Relaxed structures: Pmn21 Cu2ZnSiS4(010) on 6H SiC(10-10)

2 cells of Cu2ZnSiS4(010) on 2 of SiC(10-10), with [001] along [1-210]; the film is strained by +3.6% and +0.8% in the plane and −2.0% along its normal. The learned potential PET-MAD placed the film on the substrate, for up to three pairs of terminations. DFT then relaxed up to 6 Å on each side of the interface, with the rest of the substrate held and the rest of the film rigid, and the same atoms of each slab alone.

The strained slab of Pmn21 Cu2ZnSiS4(010) alone (24 Cu, 48 S, 12 Si and 12 Zn atoms), relaxed in r2SCAN+rVV10:
96
Lattice="6.1485 0 0 0 15.0858 0 0 0 30.24" pbc="T T F"
S 1.009 0.963 6.739
S 1.008 4.499 6.739
S 1.009 8.506 6.739
S 1.008 12.042 6.739
Cu 3.13 0.877 7.342
Cu 3.13 4.582 7.342
Cu 3.13 8.42 7.342
Cu 3.13 12.125 7.342
S 4.319 2.73 7.654
S 4.319 10.273 7.654
Si 0.354 2.731 7.767
Si 0.354 10.274 7.767
Zn 0.364 6.503 7.861
S 4.121 6.502 7.912
Zn 0.364 14.046 7.861
S 4.121 14.044 7.912
S 1.003 2.731 9.822
Zn 3.356 2.731 9.805
S 1.003 10.274 9.822
Zn 3.356 10.273 9.805
Si 3.385 6.502 9.938
Si 3.385 14.045 9.938
S 1.233 6.502 10.03
S 1.233 14.045 10.03
S 4.125 0.736 10.923
Cu 0.256 0.85 10.894
Cu 0.256 4.612 10.895
S 4.125 4.725 10.924
S 4.125 8.279 10.923
Cu 0.256 8.393 10.894
Cu 0.256 12.155 10.895
S 4.125 12.268 10.924
Cu 3.334 0.834 13.085
S 1.053 0.955 13.058
S 1.053 4.503 13.06
Cu 3.33 4.624 13.084
Cu 3.334 8.377 13.085
S 1.053 8.498 13.058
S 1.053 12.046 13.06
Cu 3.33 12.167 13.084
S 4.311 2.729 13.955
S 4.311 10.272 13.955
Si 0.315 2.728 14.056
Si 0.315 10.271 14.056
Zn 0.295 6.5 14.159
S 4.092 6.5 14.164
Zn 0.295 14.043 14.159
S 4.092 14.043 14.164
S 1.018 2.729 16.076
Zn 3.37 2.728 16.081
S 1.018 10.272 16.076
Zn 3.37 10.271 16.081
Si 3.389 6.5 16.183
Si 3.389 14.043 16.183
S 1.238 6.501 16.284
S 1.238 14.044 16.284
S 4.128 0.729 17.181
Cu 0.257 0.851 17.154
Cu 0.259 4.608 17.154
S 4.127 4.728 17.181
S 4.128 8.272 17.181
Cu 0.257 8.394 17.154
Cu 0.259 12.151 17.154
S 4.127 12.271 17.181
Cu 3.336 0.835 19.345
S 1.053 0.955 19.314
S 1.054 4.508 19.315
Cu 3.336 4.63 19.347
Cu 3.336 8.378 19.345
S 1.053 8.497 19.314
S 1.054 12.051 19.315
Cu 3.336 12.173 19.347
S 4.305 2.731 20.201
S 4.305 10.274 20.201
Si 0.305 2.731 20.298
Si 0.305 10.274 20.298
Zn 0.291 6.501 20.427
S 4.087 6.505 20.415
Zn 0.291 14.044 20.427
S 4.087 14.047 20.415
S 1.043 2.728 22.316
S 1.043 10.271 22.316
Zn 3.433 2.735 22.377
Zn 3.433 10.278 22.377
Si 3.418 6.504 22.471
Si 3.418 14.047 22.471
S 1.246 6.5 22.585
S 1.246 14.043 22.585
Cu 0.041 0.808 22.868
Cu 0.041 4.647 22.865
Cu 0.041 8.351 22.868
Cu 0.041 12.19 22.865
S 4.079 0.727 23.496
S 4.08 4.74 23.498
S 4.079 8.27 23.496
S 4.08 12.283 23.498

The interface (84 C, 24 Cu, 48 S, 96 Si and 12 Zn atoms), relaxed in r2SCAN+rVV10:
264
Lattice="6.1485 0 0 0 15.0858 0 0 0 50.4" pbc="T T F"
Si 1.538 5.045 7.113
Si 4.612 5.045 7.113
C 1.537 11.921 7.135
C 4.611 11.921 7.135
C 1.533 6.829 7.252
C 4.607 6.829 7.252
Si 1.532 10.199 7.381
Si 4.606 10.199 7.381
Si 3.07 7.479 7.935
Si 6.144 7.479 7.935
C 3.069 9.378 7.968
C 6.144 9.378 7.968
C 0.001 1.846 8.147
C 3.075 1.846 8.147
Si 3.073 0.132 8.273
Si 6.147 0.132 8.273
Si 1.537 2.516 8.847
Si 4.612 2.516 8.847
Si 1.536 12.536 8.844
Si 4.611 12.536 8.844
C 1.538 4.379 8.915
C 4.613 4.379 8.915
C 1.537 14.413 8.875
C 4.611 14.413 8.875
Si 0.001 5.031 9.78
Si 3.075 5.031 9.78
C 3.073 6.912 9.792
C 6.147 6.912 9.792
Si 3.073 10.065 9.807
Si 6.147 10.065 9.807
C 3.073 11.944 9.785
C 6.148 11.944 9.785
Si 1.537 0.032 10.705
Si 4.611 0.032 10.705
C 1.537 1.903 10.694
C 4.611 1.903 10.694
Si 1.535 7.527 10.662
Si 4.609 7.527 10.662
C 1.536 9.428 10.665
C 4.61 9.428 10.665
Si -0.001 2.523 11.558
Si 3.074 2.523 11.558
C 0.001 4.409 11.564
C 3.075 4.409 11.564
Si 0 12.567 11.556
Si 3.074 12.567 11.556
C 0 14.45 11.555
C 3.074 14.45 11.555
Si 1.537 5.031 12.448
Si 4.611 5.031 12.448
C 1.537 6.916 12.448
C 4.611 6.916 12.448
Si 1.537 10.062 12.448
Si 4.611 10.062 12.448
C 1.537 11.948 12.448
C 4.611 11.948 12.448
Si 0 0.004 13.335
Si 3.074 0.004 13.335
C 0 1.895 13.335
C 3.074 1.895 13.335
Si 0 7.547 13.335
Si 3.074 7.547 13.335
C 0 9.438 13.335
C 3.074 9.438 13.335
Si 1.537 2.519 14.223
Si 4.611 2.519 14.223
C 1.537 4.405 14.223
C 4.611 4.405 14.223
Si 1.537 12.574 14.223
Si 4.611 12.574 14.223
C 1.537 14.459 14.223
C 4.611 14.459 14.223
Si 0 5.031 15.11
Si 3.074 5.031 15.11
C 0 6.916 15.11
C 3.074 6.916 15.11
Si 0 10.062 15.11
Si 3.074 10.062 15.11
C 0 11.948 15.11
C 3.074 11.948 15.11
Si 1.537 0.004 15.997
Si 4.611 0.004 15.997
C 1.537 1.895 15.997
C 4.611 1.895 15.997
Si 1.537 7.547 15.997
Si 4.611 7.547 15.997
C 1.537 9.438 15.997
C 4.611 9.438 15.997
Si 0 2.519 16.885
Si 3.074 2.519 16.885
C 0 4.405 16.885
C 3.074 4.405 16.885
Si 0 12.574 16.885
Si 3.074 12.574 16.885
C 0 14.459 16.885
C 3.074 14.459 16.885
Si 1.537 5.031 17.772
Si 4.611 5.031 17.772
C 1.537 6.916 17.772
C 4.611 6.916 17.772
Si 1.537 10.062 17.772
Si 4.611 10.062 17.772
C 1.537 11.948 17.772
C 4.611 11.948 17.772
Si 0 0.004 18.66
Si 3.074 0.004 18.66
C 0 1.895 18.66
C 3.074 1.895 18.66
Si 0 7.547 18.66
Si 3.074 7.547 18.66
C 0 9.438 18.66
C 3.074 9.438 18.66
Si 1.537 2.519 19.547
Si 4.611 2.519 19.547
C 1.537 4.405 19.547
C 4.611 4.405 19.547
Si 1.537 12.574 19.547
Si 4.611 12.574 19.547
C 1.537 14.459 19.547
C 4.611 14.459 19.547
Si 3.078 5.029 20.423
Si 0.003 10.074 20.432
Si 3.08 10.058 20.431
C 3.077 11.935 20.412
C 6.142 11.958 20.444
Si 6.146 5.024 20.481
C 0.004 6.907 20.469
C 3.081 6.913 20.46
C 1.523 1.895 21.32
C 4.618 1.889 21.302
Si 1.545 7.574 21.322
Si 4.619 7.57 21.326
C 4.625 9.44 21.325
C 1.538 9.45 21.306
Si 1.518 15.074 21.335
Si 4.602 15.075 21.317
Si 3.081 2.502 22.15
Si 6.137 2.514 22.205
C 3.077 4.396 22.171
Si 3.048 12.557 22.17
Si 6.129 12.584 22.235
C 3.068 14.43 22.177
C 6.116 14.472 22.235
C 6.135 4.399 22.342
Si 1.543 10.111 23.106
Si 4.604 10.071 23.135
C 4.592 11.923 23.093
C 1.516 11.977 23.071
Si 1.604 4.963 23.191
Si 4.522 4.999 23.184
C 1.557 6.855 23.175
C 4.616 6.872 23.223
Si 0.034 7.659 23.823
Si 3.071 7.708 23.787
C 3.111 1.775 23.867
C 0.022 9.425 23.884
C 3.058 9.428 23.857
C 6.116 1.935 23.988
Si 3.074 15.028 23.966
Si 6.098 15.053 24.057
Si 1.618 2.428 24.744
Si 4.522 2.457 24.771
Si 4.119 12.615 24.751
Si 1.754 12.665 24.85
C 1.53 14.594 24.83
C 2.14 4.227 24.851
C 3.776 4.251 24.935
C 4.566 14.389 24.918
Cu 0.506 9.554 25.773
Cu 0.941 4.829 26.34
Cu 1.549 0.739 26.47
S 4.537 4.877 26.53
S 4.855 1.649 26.799
S 4.673 8.497 26.814
Cu 0.893 11.935 26.772
S 4.773 11.866 26.753
Zn 4.183 14.344 27.017
S 1.744 2.743 27.701
S 1.362 6.562 27.741
S 1.692 10.035 27.69
Si 3.823 10.157 27.721
Zn 3.639 6.764 27.835
S 1.651 13.974 27.812
Si 3.854 3.153 27.858
S 4.758 14.205 29.523
S 4.475 10.415 29.749
Si 0.766 14.131 29.737
Zn 0.741 2.8 29.819
S 4.533 2.914 29.829
Si 0.689 6.58 29.752
Zn 0.67 10.351 29.756
S 4.682 6.582 29.905
Cu 3.795 0.832 30.725
Cu 3.766 12.427 30.689
S 1.493 0.792 30.813
S 1.427 4.83 30.812
Cu 3.672 4.776 30.826
S 1.439 8.317 30.808
Cu 3.72 8.496 30.765
S 1.454 12.369 30.799
S 4.521 1.062 32.928
S 4.521 4.61 32.929
S 4.521 8.605 32.928
S 4.521 12.153 32.929
Cu 0.653 0.942 32.954
Cu 0.65 4.732 32.953
Cu 0.653 8.485 32.954
Cu 0.65 12.275 32.953
S 1.631 2.837 33.824
S 1.631 10.38 33.824
Si 3.783 2.836 33.926
Si 3.783 10.379 33.926
S 1.411 6.607 34.033
Zn 3.763 6.608 34.028
S 1.411 14.15 34.033
Zn 3.763 14.151 34.028
S 4.486 2.837 35.945
S 4.486 10.379 35.945
Zn 0.69 2.836 35.95
Zn 0.69 10.379 35.95
Si 0.709 6.608 36.052
Si 0.709 14.151 36.052
S 4.706 6.608 36.153
S 4.706 14.151 36.153
S 1.447 0.837 37.05
Cu 3.725 0.959 37.023
Cu 3.727 4.715 37.024
S 1.447 4.835 37.05
S 1.447 8.38 37.05
Cu 3.725 8.501 37.023
Cu 3.727 12.258 37.024
S 1.447 12.378 37.05
Cu 0.656 0.943 39.215
S 4.521 1.062 39.183
S 4.522 4.615 39.185
Cu 0.656 4.738 39.216
Cu 0.656 8.486 39.215
S 4.521 8.605 39.183
S 4.522 12.158 39.185
Cu 0.656 12.281 39.216
S 1.625 2.838 40.071
S 1.625 10.381 40.071
Si 3.773 2.838 40.167
Si 3.773 10.381 40.167
S 1.407 6.612 40.284
Zn 3.759 6.609 40.296
S 1.407 14.155 40.284
Zn 3.759 14.152 40.296
Zn 0.753 2.843 42.246
S 4.511 2.836 42.185
Zn 0.753 10.386 42.246
S 4.511 10.379 42.185
Si 0.737 6.612 42.34
Si 0.737 14.155 42.34
S 4.714 6.608 42.454
S 4.714 14.151 42.454
Cu 3.509 0.916 42.738
Cu 3.509 4.755 42.735
Cu 3.509 8.459 42.738
Cu 3.509 12.297 42.735
S 1.399 0.834 43.365
S 1.4 4.848 43.367
S 1.399 8.377 43.365
S 1.4 12.391 43.367

The interface (84 C, 24 Cu, 48 S, 96 Si and 12 Zn atoms), relaxed in r2SCAN+rVV10:
264
Lattice="6.1485 0 0 0 15.0858 0 0 0 50.4" pbc="T T F"
Si 3.066 12.787 6.718
Si 6.14 12.787 6.718
C 1.531 11.799 7.293
C 4.605 11.799 7.293
Si 1.53 9.98 7.539
Si 4.604 9.98 7.539
C 1.536 5.955 8.04
C 4.61 5.955 8.04
C 3.067 9.108 8.012
C 6.142 9.108 8.012
Si 0.001 0.016 8.247
Si 3.075 0.016 8.247
C 3.073 1.814 8.246
C 6.147 1.814 8.246
Si 3.071 7.008 8.268
Si 6.146 7.008 8.268
Si 1.535 2.582 8.85
Si 4.609 2.582 8.85
C 1.535 4.7 8.962
C 4.61 4.7 8.962
Si 1.537 12.525 9.133
Si 4.611 12.525 9.133
C 1.538 14.396 9.074
C 4.612 14.396 9.074
Si 3.073 5.052 10.048
Si 6.147 5.052 10.048
Si 3.074 9.995 10.009
Si 6.148 9.995 10.009
C 0 11.881 9.973
C 3.074 11.881 9.973
C 0.001 6.914 10.125
C 3.075 6.914 10.125
Si 1.538 0.061 10.846
Si 4.612 0.061 10.846
C 1.538 1.963 10.801
C 4.612 1.963 10.801
Si 1.537 7.526 10.922
Si 4.611 7.526 10.922
C 1.537 9.413 10.862
C 4.611 9.413 10.862
Si 0 2.513 11.727
Si 3.074 2.513 11.727
C 0.001 14.475 11.736
C 3.075 14.475 11.736
C 0 4.388 11.782
C 3.074 4.388 11.782
Si 0 12.585 11.773
Si 3.074 12.585 11.773
Si 1.537 5.031 12.656
Si 4.611 5.031 12.656
C 1.537 6.916 12.656
C 4.611 6.916 12.656
Si 1.537 10.062 12.656
Si 4.611 10.062 12.656
C 1.537 11.948 12.656
C 4.611 11.948 12.656
Si 0 0.004 13.544
Si 3.074 0.004 13.544
C 0 1.895 13.544
C 3.074 1.895 13.544
Si 0 7.547 13.544
Si 3.074 7.547 13.544
C 0 9.438 13.544
C 3.074 9.438 13.544
Si 1.537 2.519 14.431
Si 4.611 2.519 14.431
C 1.537 4.405 14.431
C 4.611 4.405 14.431
Si 1.537 12.574 14.431
Si 4.611 12.574 14.431
C 1.537 14.459 14.431
C 4.611 14.459 14.431
Si 0 5.031 15.319
Si 3.074 5.031 15.319
C 0 6.916 15.319
C 3.074 6.916 15.319
Si 0 10.062 15.319
Si 3.074 10.062 15.319
C 0 11.948 15.319
C 3.074 11.948 15.319
Si 1.537 0.004 16.206
Si 4.611 0.004 16.206
C 1.537 1.895 16.206
C 4.611 1.895 16.206
Si 1.537 7.547 16.206
Si 4.611 7.547 16.206
C 1.537 9.438 16.206
C 4.611 9.438 16.206
Si 0 2.519 17.093
Si 3.074 2.519 17.093
C 0 4.405 17.093
C 3.074 4.405 17.093
Si 0 12.574 17.093
Si 3.074 12.574 17.093
C 0 14.459 17.093
C 3.074 14.459 17.093
Si 1.537 5.031 17.981
Si 4.611 5.031 17.981
C 1.537 6.916 17.981
C 4.611 6.916 17.981
Si 1.537 10.062 17.981
Si 4.611 10.062 17.981
C 1.537 11.948 17.981
C 4.611 11.948 17.981
Si 0 0.004 18.869
Si 3.074 0.004 18.869
C 0 1.895 18.869
C 3.074 1.895 18.869
Si 0 7.547 18.869
Si 3.074 7.547 18.869
C 0 9.438 18.869
C 3.074 9.438 18.869
Si 1.537 2.519 19.756
Si 4.611 2.519 19.756
C 1.537 4.405 19.756
C 4.611 4.405 19.756
Si 1.537 12.574 19.756
Si 4.611 12.574 19.756
C 1.537 14.459 19.756
C 4.611 14.459 19.756
Si 3.072 5.035 20.617
Si 6.146 5.036 20.617
C 0.005 6.921 20.628
C 3.075 6.918 20.624
C 3.079 11.96 20.647
Si 0.011 10.078 20.672
Si 3.086 10.08 20.664
C 0.001 11.961 20.651
C 1.534 1.868 21.52
C 4.614 1.871 21.54
Si 1.544 7.584 21.506
Si 4.613 7.581 21.492
C 4.62 9.452 21.526
Si 1.538 15.061 21.543
C 1.559 9.466 21.565
Si 4.616 15.064 21.552
Si 0.007 2.479 22.417
Si 3.066 2.478 22.404
C 3.059 4.361 22.365
C 6.134 4.364 22.37
C 3.073 14.448 22.43
C 0.009 14.45 22.446
Si 3.096 12.564 22.48
Si 6.145 12.562 22.487
Si 1.52 5.022 23.183
Si 4.591 5.009 23.202
C 1.559 6.878 23.229
C 4.596 6.869 23.214
C 1.552 11.892 23.234
C 4.619 11.899 23.326
Si 4.632 10.007 23.386
Si 1.583 10.023 23.494
Si 6.146 7.503 24.066
C 0.015 9.283 24.09
C 0.023 1.884 24.246
C 3.05 1.883 24.205
Si 3.094 7.467 24.175
C 3.146 9.336 24.27
Si 3.087 15.006 24.25
Si 6.132 15.005 24.279
Si 1.547 2.631 24.981
C 1.479 4.503 25
C 4.556 4.477 25.014
C 1.533 14.25 25.026
Si 4.598 2.546 25.107
C 4.605 14.401 25.053
Cu 4.594 12.543 25.189
Si 3.012 5.433 25.587
Si 6.066 5.428 25.579
Cu 3.814 10.215 25.976
S 1.788 13.672 26.702
S 1.67 10.06 26.871
S 1.989 2.202 27.241
Cu 4.359 2.14 27.31
S 4.85 11.66 27.516
Cu 5.405 6.075 27.646
S 2.52 5.678 27.715
Si 0.85 11.81 27.66
Zn 0.976 0.211 28.198
S 4.825 0.155 28.219
S 4.862 8.132 28.182
S 5.398 3.954 28.302
Si 1.4 3.968 28.357
Zn 0.898 8.772 28.528
S 1.607 11.848 29.748
Zn 3.989 11.772 29.739
Si 4.154 0.288 30.205
Si 4.151 8.022 30.194
S 1.985 0.302 30.289
Zn 4.241 4.129 30.337
S 1.907 4.023 30.397
S 1.989 7.957 30.361
S 4.807 9.85 31.132
Cu 0.975 9.955 31.072
Cu 0.992 2.102 31.221
Cu 1.024 6.03 31.157
S 4.9 6.26 31.229
Cu 0.947 13.514 31.185
S 4.8 13.553 31.174
S 4.897 2.028 31.271
S 1.777 2.369 33.339
S 1.777 5.917 33.34
S 1.777 9.912 33.339
S 1.777 13.46 33.34
Cu 4.058 2.248 33.365
Cu 4.054 6.039 33.365
Cu 4.058 9.791 33.365
Cu 4.054 13.582 33.365
S 5.035 4.144 34.235
S 5.035 11.687 34.235
Si 1.039 4.143 34.337
Si 1.039 11.686 34.337
Zn 1.019 0.372 34.439
S 4.816 0.371 34.444
Zn 1.019 7.915 34.439
S 4.816 7.914 34.444
S 1.742 4.143 36.356
Zn 4.094 4.143 36.361
S 1.742 11.686 36.356
Zn 4.094 11.686 36.361
Si 4.114 0.372 36.463
Si 4.114 7.914 36.463
S 1.962 0.372 36.564
S 1.962 7.915 36.564
Cu 0.981 2.265 37.434
Cu 0.983 6.022 37.435
Cu 0.981 9.808 37.434
Cu 0.983 13.565 37.435
S 4.852 2.144 37.461
S 4.851 6.142 37.461
S 4.852 9.687 37.461
S 4.851 13.685 37.461
Cu 4.06 2.249 39.626
S 1.778 2.369 39.594
S 1.778 5.922 39.596
Cu 4.06 6.045 39.628
Cu 4.06 9.792 39.626
S 1.778 9.912 39.594
S 1.778 13.465 39.596
Cu 4.06 13.588 39.628
S 5.029 4.145 40.482
S 5.029 11.688 40.482
Si 1.029 4.145 40.579
Si 1.029 11.688 40.579
Zn 1.015 0.373 40.708
S 4.811 0.376 40.695
Zn 1.015 7.916 40.708
S 4.811 7.919 40.695
S 1.767 4.143 42.596
S 1.767 11.686 42.596
Zn 4.157 4.149 42.657
Zn 4.157 11.692 42.657
Si 4.142 0.376 42.751
Si 4.142 7.919 42.751
S 1.97 0.372 42.865
S 1.97 7.915 42.865
Cu 0.765 2.223 43.149
Cu 0.765 6.061 43.146
Cu 0.765 9.765 43.149
Cu 0.765 13.604 43.146
S 4.803 2.141 43.776
S 4.805 6.155 43.778
S 4.803 9.684 43.776
S 4.805 13.697 43.778
